Relaxed structures: F-43m CdTe(110) on R-3m Ca2PI(10-14)

4 cells of CdTe(110) on 3 of Ca2PI(10-14), with [1-10] along [20-2-1]; the film is strained by −1.4% and −3.7% in the plane and +2.5% along its normal. The learned potential PET-MAD placed the film on the substrate, for up to three pairs of terminations. DFT then relaxed up to 6 Å on each side of the interface, with the rest of the substrate held and the rest of the film rigid, and the same atoms of each slab alone.

The interface (36 Ca, 40 Cd, 18 I, 18 P and 40 Te atoms), relaxed in r2SCAN+rVV10:
152
Lattice="0 8.8878 0 -12.867 0 0 0 0 53.76" pbc="T T F"
I -10.723 3.005 6.901
I -6.434 3.005 6.901
I -2.145 3.005 6.901
Ca -8.578 5.642 6.948
Ca -4.289 5.642 6.948
Ca 0 5.642 6.948
P -10.723 7.388 7.035
P -6.434 7.388 7.035
P -2.144 7.388 7.035
Ca -8.578 0.368 7.258
Ca -4.289 0.368 7.258
Ca 0 0.368 7.258
Ca -10.723 7.644 9.86
Ca -6.434 7.644 9.86
Ca -2.145 7.644 9.86
P -8.578 0.621 10.09
P -4.289 0.621 10.09
P 0 0.621 10.09
I -8.579 5.045 10.119
I -4.29 5.045 10.119
I -0.001 5.045 10.119
Ca -10.722 2.474 10.295
Ca -6.433 2.474 10.295
Ca -2.144 2.474 10.295
Ca -8.578 0.82 12.913
Ca -4.289 0.82 12.913
Ca 0 0.82 12.913
P -10.723 2.679 13.157
P -6.434 2.679 13.157
P -2.144 2.679 13.157
I -10.723 7.122 13.157
I -6.434 7.122 13.157
I -2.144 7.122 13.157
Ca -8.578 4.537 13.402
Ca -4.289 4.537 13.402
Ca 0 4.537 13.402
Ca -10.723 2.89 15.998
Ca -6.434 2.89 15.998
Ca -2.144 2.89 15.998
I -8.578 0.304 16.242
I -4.289 0.304 16.242
I 0 0.304 16.242
P -8.578 4.748 16.242
P -4.289 4.748 16.242
P 0 4.748 16.242
Ca -10.723 6.607 16.486
Ca -6.434 6.607 16.486
Ca -2.144 6.607 16.486
Ca -4.281 4.951 19.049
Ca -8.584 4.949 19.114
Ca -0.005 4.952 19.095
I -2.114 2.343 19.242
I -6.487 2.354 19.244
P -6.453 6.796 19.312
P -2.131 6.809 19.28
I -10.704 2.321 19.389
P -10.717 6.83 19.414
Ca -4.29 8.659 19.426
Ca -0.026 8.652 19.573
Ca -8.548 8.633 19.652
Ca -2.26 7.013 22.103
P -4.289 0.035 22.154
I -4.237 4.397 22.169
Ca -6.311 6.976 22.163
I -0.126 4.393 22.327
Ca -10.744 6.954 22.309
P -0.112 0.025 22.424
Ca -6.308 1.881 22.42
Ca -2.299 1.836 22.514
I -8.534 4.399 22.54
P -8.511 8.887 22.628
Ca -10.72 1.855 22.658
Cd -7.364 8.804 24.952
Cd -0.226 8.82 25.01
Te -5.306 6.767 25.249
Te -5.3 2.034 25.355
Te -11.42 6.598 25.404
Te -11.562 2.244 25.569
Cd -6.477 4.418 25.994
Cd -0.126 4.506 26.15
Te -1.87 8.82 27.512
Te -8.327 8.846 27.646
Cd -3.746 1.988 27.72
Cd -3.843 6.841 27.662
Te -8.548 4.426 27.825
Te -2.278 4.436 27.824
Cd -10.103 6.758 27.836
Cd -10.049 2.077 27.877
Te -11.719 2.186 30.094
Te -5.285 2.186 30.094
Cd -6.98 4.408 30.095
Cd -0.547 4.408 30.095
Te -11.719 6.629 30.094
Te -5.285 6.629 30.094
Cd -6.98 8.852 30.095
Cd -0.547 8.852 30.095
Cd -10.197 2.186 32.46
Cd -3.763 2.186 32.46
Te -8.502 4.407 32.46
Te -2.069 4.407 32.46
Cd -10.197 6.63 32.46
Cd -3.763 6.63 32.46
Te -8.502 8.851 32.46
Te -2.069 8.851 32.46
Te -11.719 2.186 34.825
Te -5.285 2.186 34.825
Cd -6.98 4.408 34.826
Cd -0.547 4.408 34.826
Te -11.719 6.629 34.825
Te -5.285 6.629 34.825
Cd -6.98 8.852 34.826
Cd -0.547 8.852 34.826
Cd -10.197 2.186 37.191
Cd -3.763 2.186 37.191
Te -8.502 4.407 37.191
Te -2.069 4.407 37.191
Cd -10.197 6.63 37.191
Cd -3.763 6.63 37.191
Te -8.502 8.851 37.191
Te -2.069 8.851 37.191
Te -11.719 2.186 39.556
Te -5.285 2.186 39.556
Cd -6.98 4.408 39.557
Cd -0.547 4.408 39.557
Te -11.719 6.629 39.556
Te -5.285 6.629 39.556
Cd -6.98 8.852 39.557
Cd -0.547 8.852 39.557
Cd -10.197 2.186 41.922
Cd -3.763 2.186 41.922
Te -8.502 4.407 41.922
Te -2.069 4.407 41.922
Cd -10.197 6.63 41.922
Cd -3.763 6.63 41.922
Te -8.502 8.851 41.922
Te -2.069 8.851 41.922
Te -11.79 2.2 44.213
Te -5.356 2.2 44.213
Te -11.79 6.644 44.213
Te -5.356 6.644 44.213
Cd -7.073 4.423 44.383
Cd -0.639 4.423 44.383
Cd -7.073 8.867 44.383
Cd -0.639 8.867 44.383
Cd -9.721 2.2 46.025
Cd -3.288 2.2 46.025
Cd -9.721 6.644 46.025
Cd -3.288 6.644 46.025
Te -8.335 4.421 46.882
Te -1.902 4.421 46.882
Te -8.335 8.865 46.882
Te -1.902 8.865 46.882

The strained slab of F-43m CdTe(110) alone (40 Cd and 40 Te atoms), relaxed in r2SCAN+rVV10:
80
Lattice="0 8.8878 0 -12.867 0 0 0 0 35.84" pbc="T T F"
Te -11.562 2.179 7.052
Te -5.129 2.179 7.053
Te -11.562 6.623 7.052
Te -5.128 6.623 7.052
Cd -6.495 4.401 7.902
Cd -0.062 4.401 7.902
Cd -6.495 8.845 7.902
Cd -0.062 8.845 7.902
Cd -10.286 2.178 9.54
Cd -3.853 2.178 9.539
Cd -10.286 6.622 9.54
Cd -3.852 6.622 9.54
Te -8.565 4.399 9.711
Te -2.131 4.399 9.711
Te -8.565 8.843 9.711
Te -2.131 8.843 9.711
Te -11.708 2.166 12.006
Te -5.275 2.166 12.006
Cd -6.969 4.388 12.007
Cd -0.536 4.388 12.007
Te -11.708 6.61 12.006
Te -5.275 6.61 12.006
Cd -6.969 8.832 12.007
Cd -0.536 8.832 12.007
Cd -10.186 2.166 14.373
Cd -3.752 2.166 14.373
Te -8.492 4.388 14.372
Te -2.058 4.388 14.372
Cd -10.186 6.61 14.373
Cd -3.752 6.61 14.373
Te -8.492 8.832 14.372
Te -2.058 8.832 14.372
Te -11.708 2.166 16.737
Te -5.275 2.166 16.737
Cd -6.969 4.388 16.738
Cd -0.536 4.388 16.738
Te -11.708 6.61 16.737
Te -5.275 6.61 16.737
Cd -6.969 8.832 16.738
Cd -0.536 8.832 16.738
Cd -10.186 2.166 19.104
Cd -3.752 2.166 19.104
Te -8.492 4.388 19.103
Te -2.058 4.388 19.103
Cd -10.186 6.61 19.104
Cd -3.752 6.61 19.104
Te -8.492 8.832 19.103
Te -2.058 8.832 19.103
Te -11.708 2.166 21.468
Te -5.275 2.166 21.468
Cd -6.969 4.388 21.469
Cd -0.536 4.388 21.469
Te -11.708 6.61 21.468
Te -5.275 6.61 21.468
Cd -6.969 8.832 21.469
Cd -0.536 8.832 21.469
Cd -10.186 2.166 23.834
Cd -3.752 2.166 23.834
Te -8.492 4.388 23.834
Te -2.058 4.388 23.834
Cd -10.186 6.61 23.834
Cd -3.752 6.61 23.834
Te -8.492 8.832 23.834
Te -2.058 8.832 23.834
Te -11.779 2.181 26.126
Te -5.346 2.181 26.126
Te -11.779 6.625 26.126
Te -5.346 6.625 26.126
Cd -7.062 4.404 26.295
Cd -0.629 4.404 26.295
Cd -7.062 8.848 26.295
Cd -0.629 8.848 26.295
Cd -9.71 2.181 27.937
Cd -3.277 2.181 27.937
Cd -9.71 6.625 27.937
Cd -3.277 6.625 27.937
Te -8.325 4.402 28.794
Te -1.891 4.402 28.794
Te -8.325 8.846 28.794
Te -1.891 8.846 28.794
